Relaxed surfaces of BiVMoO7 (P21)

Miller indices refer to the conventional cell with roughly a = 5.3 Å, b = 5.3 Å, c = 9.2 Å, beta = 106.8°. A slab's termination, or an adsorbate's site, needn't be the most stable one. Unless it was free, the lattice is the bulk crystal's, which may come from another functional.

A (001) slab (4 Bi, 4 Mo, 28 O and 4 V atoms), relaxed in r2SCAN+rVV10:
40
Lattice="5.1466 0 0 0 5.1985 0 0 0 32.0737" pbc="T T F"
O 1.109 2.709 7.274
O 4.009 0.16 7.375
V 3.86 0.118 8.923
Mo 1.268 2.696 8.927
O 2.279 0.994 9.273
O 2.853 3.63 9.254
O 4.932 1.479 9.515
O 0.168 4.098 9.488
Bi 1.336 0.386 11.406
O 1.588 2.532 11.368
Bi 3.743 2.985 11.462
O 3.49 5.134 11.506
O 0.147 4.076 13.332
O 4.913 1.497 13.369
O 2.23 1.033 13.622
O 2.798 3.595 13.59
Mo 3.811 0.097 13.931
V 1.217 2.72 13.934
O 1.05 2.769 15.482
O 3.999 0.088 15.582
O 3.622 2.687 16.491
O 1.424 0.17 16.591
V 1.257 0.121 18.14
Mo 3.809 2.696 18.143
O 4.822 0.995 18.484
O 0.244 3.632 18.452
O 2.327 1.477 18.741
O 2.708 4.096 18.705
Bi 3.878 0.386 20.611
O 4.13 2.535 20.568
Bi 1.138 2.985 20.668
O 0.886 5.131 20.706
O 2.306 1.499 22.585
O 2.689 4.078 22.559
O 4.768 1.03 22.82
O 0.195 3.593 22.801
Mo 1.206 0.097 23.147
V 3.761 2.717 23.151
O 3.612 2.759 24.699
O 1.365 0.11 24.8

A (001) slab (6 Bi, 6 Mo, 42 O and 6 V atoms), relaxed in r2SCAN+rVV10 with the first 24 atoms held:
60
Lattice="5.1466 0 0 0 5.1985 0 0 0 41.274" pbc="T T F"
O 1.048 2.767 15.485
O 4 0.09 15.583
O 3.621 2.689 16.49
O 1.426 0.168 16.589
V 1.257 0.121 18.137
Mo 3.809 2.696 18.142
O 4.823 0.998 18.481
O 0.242 3.635 18.451
O 2.326 1.477 18.739
O 2.706 4.096 18.705
Bi 3.875 0.384 20.609
O 4.128 2.533 20.567
Bi 1.139 2.983 20.665
O 0.886 5.133 20.707
O 2.688 4.076 22.535
O 2.308 1.497 22.569
O 4.772 1.036 22.823
O 0.191 3.597 22.793
Mo 1.205 0.097 23.132
V 3.757 2.72 23.137
O 3.589 2.767 24.685
O 1.394 0.09 24.784
O 1.014 2.689 25.691
O 3.966 0.168 25.789
O 1.111 2.71 7.275
O 4.008 0.159 7.374
V 3.86 0.118 8.923
Mo 1.268 2.697 8.928
O 2.278 0.994 9.274
O 2.854 3.63 9.257
O 4.931 1.479 9.514
O 0.168 4.098 9.489
Bi 1.337 0.386 11.41
O 1.587 2.532 11.368
Bi 3.742 2.985 11.461
O 3.491 5.134 11.507
O 0.148 4.076 13.334
O 4.913 1.497 13.37
O 2.23 1.034 13.622
O 2.798 3.596 13.592
Mo 3.812 0.097 13.932
V 1.217 2.72 13.936
V 3.797 0.121 27.338
Mo 1.202 2.696 27.342
O 2.216 0.996 27.682
O 2.785 3.633 27.652
O 4.866 1.477 27.94
O 0.101 4.096 27.904
Bi 1.272 0.386 29.813
O 1.523 2.535 29.767
Bi 3.678 2.985 29.864
O 3.427 5.131 29.906
O 4.846 1.499 31.785
O 0.083 4.078 31.76
O 2.161 1.03 32.017
O 2.736 3.593 32
Mo 3.746 0.097 32.346
V 1.155 2.718 32.351
O 1.006 2.758 33.9
O 3.903 0.111 33.999
